Relaxed crystal structures

Ca3Sn4Se7 (R3), relaxed in r2SCAN+rVV10:
{"group": "R3", "cell": {"a": 11.192, "c": 10.351}, "sites": [["Sn", "3a", 0, 0, 0.01], ["Sn", "9b", 0.5734, 0.8542, 0.0169], ["Ca", "9b", 0.4275, 0.1455, 0.0139], ["Se", "3a", 0, 0, 0.5193], ["Se", "9b", 0.4227, 0.1357, 0.5135], ["Se", "9b", 0.5705, 0.8543, 0.5124]]}

Ca3Sn4Se7 (R-3m), relaxed in r2SCAN+rVV10:
{"group": "R-3m", "cell": {"a": 4.219, "c": 73.121}, "sites": [["Ca", "3a", 0, 0, 0], ["Ca", "6c", 0, 0, 0.4285], ["Sn", "6c", 0, 0, 0.2857], ["Sn", "6c", 0, 0, 0.1428], ["Se", "6c", 0, 0, 0.3564], ["Se", "6c", 0, 0, 0.0722], ["Se", "6c", 0, 0, 0.2151], ["Se", "3b", 0, 0, 0.5]]}

Ca3Sn4Se7 (I4/mmm), relaxed in r2SCAN+rVV10:
{"group": "I4/mmm", "cell": {"a": 4.214, "c": 41.813}, "sites": [["Ca", "2a", 0, 0, 0], ["Ca", "4e", 0, 0, 0.1423], ["Sn", "4e", 0, 0, 0.2865], ["Sn", "4e", 0, 0, 0.4288], ["Se", "4e", 0, 0, 0.0711], ["Se", "4e", 0, 0, 0.2131], ["Se", "4e", 0, 0, 0.3574], ["Se", "2b", 0, 0, 0.5]]}

Sr3Sn4Te7 (R3), relaxed in r2SCAN+rVV10:
{"group": "R3", "cell": {"a": 12.169, "c": 11.253}, "sites": [["Sn", "3a", 0, 0, 0.004], ["Sn", "9b", 0.5734, 0.8582, 0.0038], ["Sr", "9b", 0.4279, 0.1404, 0.0005], ["Te", "3a", 0, 0, 0.4927], ["Te", "9b", 0.4356, 0.1531, 0.5001], ["Te", "9b", 0.5744, 0.8635, 0.5021]]}

Ca3Sn4S7 (Imm2), relaxed in r2SCAN+rVV10:
{"group": "Imm2", "cell": {"a": 4.01, "b": 39.799, "c": 4.152}, "sites": [["Ca", "2a", 0, 0, 0], ["Ca", "4d", 0, 0.4293, -0.0039], ["Sn", "4d", 0, 0.1431, 0.053], ["Sn", "4d", 0, 0.287, 0.3143], ["S", "4d", 0, 0.0718, -0.0034], ["S", "4d", 0, 0.2214, 0.3973], ["S", "4d", 0, 0.3614, -0.0397], ["S", "2b", 0, 0.5, -0.0003]]}

Sr3Sn4Se7 (C2), relaxed in r2SCAN+rVV10:
{"group": "C2", "cell": {"a": 13.693, "b": 6.153, "c": 9.685, "beta": 98.24}, "sites": [["Sr", "2a", 0, 0, 0], ["Sr", "4c", 0.4283, -0.002, 0.2871], ["Sn", "4c", 0.8571, 0.0096, 0.5709], ["Sn", "4c", 0.2844, 0.0132, 0.8602], ["Se", "2a", 0, 0.501, 0], ["Se", "4c", 0.4262, 0.5003, 0.2891], ["Se", "4c", 0.8522, 0.4657, 0.5728], ["Se", "4c", 0.2852, 0.4738, 0.8585]]}

Sr3Sn4Se7 (C2), relaxed in r2SCAN:
{"group": "C2", "cell": {"a": 13.79, "b": 6.208, "c": 9.798, "beta": 98.31}, "sites": [["Sr", "2a", 0, 0, 0], ["Sr", "4c", 0.4294, -0.0034, 0.2852], ["Sn", "4c", 0.854, 0.013, 0.5574], ["Sn", "4c", 0.2832, 0.0154, 0.868], ["Se", "2a", 0, 0.5016, 0], ["Se", "4c", 0.4238, 0.4996, 0.2885], ["Se", "4c", 0.8522, 0.4597, 0.5657], ["Se", "4c", 0.2832, 0.472, 0.8665]]}

Sr3Sn4S7 (Cm), relaxed in r2SCAN+rVV10:
{"group": "Im", "cell": {"a": 4.224, "b": 29.044, "c": 5.975, "beta": 90.61}, "sites": [["Sr", "2a", 0, 0, 0], ["Sr", "4b", 0.0057, 0.1452, -0.0099], ["Sn", "4b", -0.0215, 0.2884, -0.01], ["Sn", "4b", -0.032, 0.4291, 0.0147], ["S", "2a", 0.0341, 0, 0.5039], ["S", "4b", 0.0291, 0.1417, 0.4953], ["S", "4b", 0.0109, 0.2831, 0.4296], ["S", "4b", -0.0009, 0.4276, 0.4553]]}

Sr3Sn4Se7 (C2), relaxed in r2SCAN+rVV10:
{"group": "C2", "cell": {"a": 22.348, "b": 6.17, "c": 13.705, "beta": 119.95}, "sites": [["Sr", "4c", 0.1058, 0, 0.0298], ["Sr", "4c", 0.1073, 0.5008, 0.5393], ["Sr", "4c", 0.25, 0.0018, 0.7468], ["Sn", "4c", 0.0341, 0.0164, 0.6719], ["Sn", "4c", 0.0386, 0.5049, 0.1898], ["Sn", "4c", 0.1765, 0.0124, 0.3826], ["Sn", "4c", 0.1817, 0.5163, 0.9077], ["Se", "4c", 0.0313, 0.4719, 0.6815], ["Se", "4c", 0.0417, 0.9601, 0.1852], ["Se", "4c", 0.1006, 0.0038, 0.5388], ["Se", "4c", 0.1126, 0.5026, 0.0298], ["Se", "4c", 0.1727, 0.4689, 0.3876], ["Se", "4c", 0.182, 0.9785, 0.8953], ["Se", "4c", 0.2444, 0.0032, 0.2565]]}

Sr3Sn4Se7 (Cm), relaxed in r2SCAN+rVV10:
{"group": "Im", "cell": {"a": 4.361, "b": 30.187, "c": 6.168, "beta": 90.73}, "sites": [["Sr", "2a", 0, 0, 0], ["Sr", "4b", 0.0031, 0.1448, -0.0065], ["Sn", "4b", -0.0229, 0.2877, 0.0002], ["Sn", "4b", -0.0326, 0.429, 0.0186], ["Se", "2a", 0.0192, 0, 0.5025], ["Se", "4b", 0.016, 0.1418, 0.4968], ["Se", "4b", 0.0057, 0.2826, 0.4543], ["Se", "4b", -0.0011, 0.4277, 0.4716]]}

Sr3Sn4Se7 (P1), relaxed in r2SCAN:
{"group": "P1", "cell": {"a": 15.815, "b": 6.225, "c": 13.19, "alpha": 89.73, "beta": 81.97, "gamma": 78.24}, "sites": [["Sr", "1a", 0, 0, 0], ["Sr", "1a", 0.4269, 0.2846, 0.0954], ["Sr", "1a", 0.8556, 0.5692, 0.1908], ["Sr", "1a", 0.2852, 0.8511, 0.2853], ["Sr", "1a", 0.7129, 0.1352, 0.3812], ["Sr", "1a", 0.2849, 0.8513, 0.6193], ["Sr", "1a", 0.7131, 0.1378, 0.7129], ["Sr", "1a", 0.1419, 0.4287, 0.8094], ["Sr", "1a", 0.5721, 0.7115, 0.904], ["Sn", "1a", 0.7129, 0.1609, 0.0644], ["Sn", "1a", 0.1382, 0.4588, 0.1605], ["Sn", "1a", 0.5788, 0.7226, 0.2395], ["Sn", "1a", 0.0083, -0.0308, 0.3398], ["Sn", "1a", 0.428, 0.2989, 0.4422], ["Sn", "1a", 0.148, 0.4382, 0.4747], ["Sn", "1a", 0.8559, 0.5864, 0.5373], ["Sn", "1a", 0.5729, 0.7275, 0.5675], ["Sn", "1a", -0.0049, 0.0132, 0.6792], ["Sn", "1a", 0.4263, 0.302, 0.7775], ["Sn", "1a", 0.8659, 0.591, 0.857], ["Sn", "1a", 0.2957, 0.872, 0.9512], ["Se", "1a", 0.9921, 0.5059, -0.0079], ["Se", "1a", 0.7065, 0.6135, 0.06], ["Se", "1a", 0.4218, 0.7891, 0.0873], ["Se", "1a", 0.137, 0.9047, 0.1528], ["Se", "1a", 0.8493, 0.0743, 0.1853], ["Se", "1a", 0.5759, 0.184, 0.2323], ["Se", "1a", 0.2751, 0.3592, 0.285], ["Se", "1a", 1.0026, 0.5276, 0.328], ["Se", "1a", 0.704, 0.6421, 0.3785], ["Se", "1a", 0.4268, 0.7371, 0.4322], ["Se", "1a", 0.1411, 0.8824, 0.4722], ["Se", "1a", 0.8544, 0.0189, 0.5258], ["Se", "1a", 0.5666, 0.1784, 0.5667], ["Se", "1a", 0.281, 0.3564, 0.6088], ["Se", "1a", 0.9895, 0.4909, 0.6746], ["Se", "1a", 0.71, 0.6429, 0.703], ["Se", "1a", 0.4225, 0.7649, 0.7707], ["Se", "1a", 0.1348, 0.9342, 0.8023], ["Se", "1a", 0.8618, 0.0445, 0.8502], ["Se", "1a", 0.5627, 0.2179, 0.898], ["Se", "1a", 0.2904, 0.3281, 0.9463]]}

Sr3Sn4Se7 (P1), relaxed in r2SCAN+rVV10:
{"group": "P1", "cell": {"a": 17.924, "b": 6.168, "c": 11.435, "alpha": 74.52, "beta": 87.37, "gamma": 89.44}, "sites": [["Sr", "1a", 0, 0, 0], ["Sr", "1a", 0.7609, 0.9506, 0.1], ["Sr", "1a", 0.5231, 0.9004, 0.1931], ["Sr", "1a", 0.2862, 0.8517, 0.2889], ["Sr", "1a", 0.0479, 0.8059, 0.3834], ["Sr", "1a", 0.951, 0.1909, 0.618], ["Sr", "1a", 0.7124, 0.1437, 0.7112], ["Sr", "1a", 0.475, 0.0951, 0.8051], ["Sr", "1a", 0.2376, 0.046, 0.9008], ["Sn", "1a", 0.3883, 0.4977, 0.0436], ["Sn", "1a", 0.1489, 0.4481, 0.1402], ["Sn", "1a", 0.9127, 0.4, 0.2344], ["Sn", "1a", 0.6714, 0.3434, 0.3287], ["Sn", "1a", 0.4318, 0.2952, 0.4211], ["Sn", "1a", 0.8124, 0.7697, 0.4833], ["Sn", "1a", 0.1946, 0.2486, 0.5173], ["Sn", "1a", 0.5757, 0.7191, 0.5729], ["Sn", "1a", 0.3372, 0.6707, 0.6691], ["Sn", "1a", 0.1008, 0.631, 0.7657], ["Sn", "1a", 0.8603, 0.591, 0.8603], ["Sn", "1a", 0.6248, 0.5456, 0.9517], ["Se", "1a", 0.9975, 0.5035, -0.0004], ["Se", "1a", 0.7578, 0.4574, 0.0925], ["Se", "1a", 0.5204, 0.407, 0.1859], ["Se", "1a", 0.2827, 0.357, 0.2846], ["Se", "1a", 0.0447, 0.3121, 0.3751], ["Se", "1a", 0.9469, 0.6924, 0.6202], ["Se", "1a", 0.7127, 0.6451, 0.7148], ["Se", "1a", 0.473, 0.5953, 0.8112], ["Se", "1a", 0.2344, 0.5481, 0.9024], ["Se", "1a", 0.3812, 0.9485, 0.0465], ["Se", "1a", 0.1438, 0.8981, 0.1432], ["Se", "1a", 0.9044, 0.8496, 0.2424], ["Se", "1a", 0.6648, 0.7902, 0.3408], ["Se", "1a", 0.4292, 0.7411, 0.4352], ["Se", "1a", 0.8066, 0.234, 0.47], ["Se", "1a", 0.1912, 0.6964, 0.5299], ["Se", "1a", 0.5693, 0.1794, 0.5626], ["Se", "1a", 0.3316, 0.1334, 0.6575], ["Se", "1a", 0.0955, 0.0853, 0.7586], ["Se", "1a", 0.8558, 0.0437, 0.858], ["Se", "1a", 0.6185, 0.9976, 0.9521]]}

Sr3Sn4Se7 (Imm2), relaxed in r2SCAN+rVV10:
{"group": "Imm2", "cell": {"a": 4.272, "b": 42.206, "c": 4.467}, "sites": [["Sr", "2a", 0, 0, 0], ["Sr", "4d", 0, 0.426, -0.0041], ["Sn", "4d", 0, 0.1463, 0.0469], ["Sn", "4d", 0, 0.2854, 0.2534], ["Se", "4d", 0, 0.0751, -0.0035], ["Se", "4d", 0, 0.2204, 0.3475], ["Se", "4d", 0, 0.3556, -0.0624], ["Se", "2b", 0, 0.5, -0.0003]]}

Sr3Sn4Se7 (P21/c), relaxed in r2SCAN+rVV10:
{"group": "P2_1/c", "cell": {"a": 21.929, "b": 12.15, "c": 6.203, "beta": 100.94}, "sites": [["Sr", "4e", -0.0152, 0.1226, 0.2266], ["Sr", "4e", 0.2697, 0.1217, 0.3437], ["Sr", "4e", 0.3018, 0.6223, 0.3989], ["Sn", "4e", 0.1336, 0.1269, 0.7575], ["Sn", "4e", 0.1529, 0.6276, 0.8575], ["Sn", "4e", 0.4208, 0.1315, 0.8766], ["Sn", "4e", 0.4415, 0.6182, 0.9993], ["Se", "4e", 0.974, 0.1232, 0.7186], ["Se", "4e", 0.1266, 0.1501, 0.1954], ["Se", "4e", 0.1595, 0.6495, 0.4185], ["Se", "4e", 0.2604, 0.123, 0.8357], ["Se", "4e", 0.3127, 0.6248, 0.9066], ["Se", "4e", 0.4089, 0.1513, 0.3048], ["Se", "4e", 0.4487, 0.6525, 0.5581]]}
